Relaxed surfaces of BeV2O6 (P3212)

Miller indices refer to the conventional cell with roughly a = 9.1 Å, c = 5.8 Å. A slab's termination, or an adsorbate's site, needn't be the most stable one. Unless it was free, the lattice is the bulk crystal's, which may come from another functional.

A (10-10) slab (6 Be, 36 O and 12 V atoms), relaxed in r2SCAN with the first 24 atoms held:
54
Lattice="5.5945 0 0 0 8.9115 0 0 0 30.0128" pbc="T T F"
O 0.675 1.13 12.322
O 4.92 7.782 12.322
V 1.865 2.271 12.476
V 3.73 6.641 12.476
O 1.228 3.813 13.034
O 4.367 5.098 13.034
O 3.055 1.834 13.541
O 2.54 7.078 13.541
V 0 4.456 14.115
Be 3.73 2.097 14.998
O 4.915 3.239 15.015
O 0.679 5.673 15.015
Be 1.865 6.814 14.998
O 4.405 0.704 15.498
O 1.19 8.208 15.498
O 2.544 2.683 15.977
O 3.05 6.228 15.977
V 0 0 16.409
O 0.637 1.254 17.466
V 1.865 2.512 17.481
V 3.73 6.399 17.481
O 4.958 7.657 17.466
O 1.186 3.9 18.085
O 4.409 5.011 18.085
O 1.284 4.53 7.68
O 4.065 4.998 7.75
Be 2.577 5.417 7.781
O 2.261 6.853 8.333
O 3.042 1.585 8.383
V 5.462 4.576 8.608
O 5.152 3.108 9.42
V 3.769 1.918 9.746
O 0.244 5.78 9.851
V 1.642 6.896 9.894
O 4.41 0.519 10.396
O 1.156 8.38 10.376
O 2.572 2.606 10.908
O 2.918 6.283 10.931
Be 5.552 0.041 11.398
O 2.513 7.057 18.534
O 3.2 1.97 18.554
Be 0.021 4.543 19.05
O 0.614 5.638 19.997
V 1.694 6.919 20.149
V 3.642 2.41 20.175
O 5.188 3.287 20.161
O 0.816 8.432 20.61
O 2.326 3.247 20.777
O 3.854 0.972 21.025
Be 0.831 2.931 21.13
O 2.787 6.574 21.241
V 5.461 0.365 21.825
O 0.582 1.875 22.191
O 5.234 8.436 23.13

A (2-1-11) slab (9 Be, 54 O and 18 V atoms), relaxed in r2SCAN with the first 27 atoms held:
81
Lattice="10.5221 0 0 -0.7992 10.4917 0 0 0 26.1553" pbc="T T F"
O 8.999 1.033 11.81
O 1.577 8.004 11.786
O 5.28 4.451 11.904
V 3.311 1.44 12.274
Be 9.93 4.927 12.395
O 2.138 0.15 12.493
O 8.803 3.737 12.549
V 6.082 8.418 12.463
O 4.848 0.885 12.564
O 0.947 4.444 12.609
O 5.079 7.11 12.614
O 7.727 7.818 12.635
V 8.587 2.179 13.078
Be 4.943 5.556 13.078
V 1.243 8.984 13.078
O 2.899 2.609 13.521
O 3.404 5.303 13.541
O 5.748 9.625 13.547
O 7.05 1.845 13.606
O 9.593 6.005 13.592
V 2.175 4.203 13.692
O -0.401 8.764 13.662
Be 5.949 0.632 13.761
V 8.924 7.496 13.881
O 9.761 1.855 14.345
O 6.07 5.304 14.251
O 2.247 8.726 14.369
O -0.278 9.132 7.332
O 9.548 4.741 8.488
O 4.265 7.525 8.582
V -0.284 8.623 8.822
O 5.228 10.451 8.779
O 8.969 7.405 8.989
O 8.426 1.247 9.216
O 4.801 4.837 9.241
V 3.352 5.783 9.239
O 1.248 7.907 9.174
Be 6.832 1.213 9.303
O 2.242 4.461 9.251
V 4.664 8.983 9.467
V 8.95 5.713 9.586
O -0.754 10.07 9.896
O 0.417 2.33 10.03
O 6.234 2.482 10.026
Be 1.831 3.092 10.009
O 7.303 5.1 10.123
V 9.785 1.09 10.19
O 3.241 9.272 10.273
V 5.941 4.121 10.407
Be 2.219 8.022 10.383
O 3.13 6.476 10.666
O 2.974 2.278 10.824
O 5.898 8.836 10.767
O 9.855 5.609 10.986
O 5.264 0.654 15.169
O 8.062 7.768 15.331
O 1.745 4.355 15.389
O 3.888 7.294 15.489
V 6.45 4.67 15.748
Be 2.277 8.085 15.772
O 1.109 6.971 15.882
V 9.764 1.067 15.965
O 5.577 3.238 16.032
O 8.106 4.503 16.13
Be 7.163 8.846 16.146
O 7.816 10.314 16.126
O 0.809 0.402 16.259
V 5.091 1.549 16.569
V 1.505 5.573 16.688
O 9.504 2.41 16.94
Be 9.417 4.002 16.852
O 5.649 5.752 16.914
V 4.596 7.125 16.917
O 5.83 8.333 16.904
O 2.318 9.062 16.982
O 3.405 1.401 17.167
V 2.287 0.043 17.334
O 0.084 4.9 17.376
O 2.928 6.082 17.573
O 6.105 1.027 17.667
O 0.98 10.491 18.824

A (10-10) slab (6 Be, 36 O and 12 V atoms), relaxed in r2SCAN with the first 22 atoms held:
54
Lattice="5.5945 0 0 0 8.9115 0 0 0 29.5019" pbc="T T F"
O 4.405 0.704 11.917
O 1.19 8.208 11.917
O 2.544 2.683 12.397
O 3.05 6.228 12.397
V 0 0 12.828
O 0.637 1.254 13.885
V 1.865 2.512 13.901
V 3.73 6.399 13.901
O 4.958 7.657 13.885
O 1.186 3.9 14.504
O 4.409 5.011 14.504
O 3.093 1.897 14.998
O 2.502 7.015 14.998
Be 0 4.456 15.502
O 4.92 3.326 16.459
O 0.675 5.586 16.459
V 3.73 2.185 16.612
V 1.865 6.727 16.612
O 4.367 0.642 17.17
O 1.228 8.269 17.17
O 2.54 2.622 17.677
O 3.055 6.289 17.677
O 2.746 2.704 7.422
O 2.849 6.208 7.422
Be 0 0 8.663
O 0.876 1.135 8.673
O 4.719 7.777 8.673
V 2.066 2.402 8.83
V 3.528 6.509 8.83
O 1.267 3.887 9.491
O 4.327 5.024 9.491
O 3.29 1.939 9.918
O 2.305 6.973 9.918
V 0 4.456 10.524
Be 3.819 2.15 11.367
Be 1.776 6.761 11.367
O 4.99 3.227 11.502
O 0.604 5.684 11.502
V 0 0 18.246
Be 2.21 2.867 19.164
Be 3.384 6.045 19.164
O 0.204 1.293 19.39
O 5.39 7.619 19.39
O 1.306 4.028 19.663
O 4.288 4.883 19.663
O 3.055 1.996 20.102
O 2.539 6.915 20.102
V 0 4.456 20.636
V 4.549 1.608 20.775
V 1.045 7.303 20.775
O 5.179 3.083 21.613
O 0.415 5.829 21.613
O 4.324 0.396 21.748
O 1.27 8.515 21.748

A (10-11) slab (9 Be, 54 O and 18 V atoms), relaxed in r2SCAN with the first 31 atoms held:
81
Lattice="8.9115 0 0 4.4558 9.5321 0 0 0 27.9266" pbc="T T F"
O 8.269 4.373 11.557
Be 4.456 6.445 11.572
O 1.772 0.92 11.81
O 5.011 7.948 11.947
V 6.399 8.836 12.142
O 7.139 1.217 12.219
Be 2.358 2.409 12.194
O 3.326 6.066 12.68
O 3.752 2.4 13.034
O 10.128 3.091 13.165
V 8.912 4.218 13.186
O 10.808 8.321 13.302
O 9.554 5.814 13.546
V 6.968 0.398 13.652
V 11.096 6.64 13.734
O 7.015 8.668 13.78
O 7.695 3.888 14.265
V 4.456 2.361 14.533
O 8.356 0.308 14.556
O 5.71 1.132 14.637
O 6.289 6.174 14.905
O 5.159 3.797 14.961
Be 6.553 4.598 15.214
V 6.727 7.735 15.244
O 11.534 6.476 15.322
O 3.201 1.879 15.669
Be 8.912 0.196 16.102
O 8.269 7.657 16.087
O 5.586 8.558 16.117
O 10.684 4.204 16.339
O 9.467 1.7 16.476
O 5.931 5.279 6.428
O 6.44 7.655 7.43
O 3.845 6.65 7.646
V 5.68 6.161 7.698
O 1.488 2.116 8.338
Be 6.715 8.778 8.4
O 4.019 3.344 8.488
O 10.742 5.016 8.637
O 8.152 9.319 8.613
V 11.59 6.52 8.892
V 2.512 3.404 8.961
O 6.552 5.417 9.112
O 10.265 7.639 9.228
O 5.665 9.276 9.435
V 0.984 1.357 9.914
V 9.09 8.814 9.901
O 8.289 1.584 10.043
O 3.635 6.377 10.206
O 5.576 0.542 10.333
O 6.138 3.053 10.518
O 2.206 2.862 10.611
V 6.716 4.591 10.68
Be 6.74 1.607 10.77
O 7.842 8.341 11.115
O 5.682 5.436 11.647
V 1.946 2.597 16.75
O 7.026 4.473 16.736
Be 11.316 5.626 16.78
O 12.114 9.357 17.035
O 3.744 5.651 17.54
O 6.057 1.991 17.581
O 10.101 6.316 17.634
V 8.923 7.434 17.757
V 6.733 3.568 18.113
V 6.611 0.435 18.17
O 2.556 2.461 18.331
O 9.649 8.925 18.354
O 7.7 6.91 18.756
O 8.14 3.215 18.96
V 4.344 5.613 19.137
O 5.602 4.254 19.177
O 6.666 9.278 19.195
Be 6.452 7.785 19.251
O 7.428 0.768 19.583
O 5.165 7.069 19.551
V 2.33 1.348 19.808
Be 8.454 1.95 19.83
O 3.159 5.331 20.163
O 0.851 1.805 20.544
O 3.552 1.483 20.812

A (11-21) slab (9 Be, 54 O and 18 V atoms), relaxed in r2SCAN with the first 27 atoms held:
81
Lattice="10.5221 0 0 -0.7992 10.4917 0 0 0 25.8931" pbc="T T F"
O 6.396 1.14 11.572
O 2.745 4.592 11.642
O 9.422 8.01 11.568
V 5.697 8.003 12.399
Be 9.545 4.512 12.468
V 2.927 1.024 12.588
O 5.164 4.327 12.643
O 8.929 0.957 12.684
O 7.948 4.23 12.748
O 4.098 7.845 12.799
O 1.466 7.884 12.756
V 7.211 0.694 12.947
O 1.209 0.785 12.872
Be 3.567 4.071 12.947
V -0.133 7.499 12.947
O 6.665 6.672 13.021
O -0.156 3.255 13.095
O -0.395 5.876 13.137
O 2.942 10.182 13.145
O 6.28 9.453 13.209
O 3.433 2.459 13.251
V 6.556 4.941 13.305
Be 2.782 8.568 13.425
V 10.33 1.648 13.494
O 6.704 1.473 14.322
O 2.985 4.85 14.251
O 9.807 8.425 14.325
O 9.472 0.793 7.356
O 6.077 4.441 7.411
O 9.293 4.486 8.283
V 9.46 0.715 8.936
V 5.943 4.226 8.974
O 1.411 4.357 9.198
O 8.153 7.602 9.174
O 2.407 9.205 9.22
V 3.64 0.306 9.32
O 5.231 0.441 9.258
O 4.127 4.02 9.316
O 0.459 7.397 9.303
Be 1.973 7.665 9.414
O 7.909 0.412 9.525
O 6.635 2.745 9.473
V 10.179 3.97 9.486
O -0.721 9.841 9.458
O 10.124 2.187 9.651
O 2.978 6.598 9.725
Be 6.835 7.059 9.828
V 9.576 8.182 9.818
O 6.46 5.619 9.871
Be 6.717 1.306 9.973
V 2.833 4.909 10.003
O 3.099 1.024 10.761
O 5.984 8.04 10.755
O 9.668 4.704 10.916
O 2.6 8.431 14.977
O 10.315 1.359 15.138
O 6.569 4.769 15.132
Be 6.563 1.14 15.92
V 2.676 4.739 15.89
O 2.243 1.069 16.022
Be 0.835 0.585 16.065
V 9.647 8.258 16.075
O 1.002 4.467 16.168
O 5.144 8.168 16.243
O 7.545 0.019 16.368
O 5.122 1.112 16.42
O 8.009 7.908 16.435
V 3.371 7.977 16.407
Be -0.138 5.388 16.479
O 7.312 2.687 16.635
O 3.66 3.517 16.577
V 7.327 4.284 16.573
O 0.014 6.917 16.59
O 8.882 4.838 16.673
O 3.118 6.198 16.695
O -0.405 9.722 16.719
V 3.592 1.69 16.919
V 6.562 8.941 16.957
O 2.789 8.822 17.61
O 3.388 1.54 18.482
O 6.485 8.923 18.537
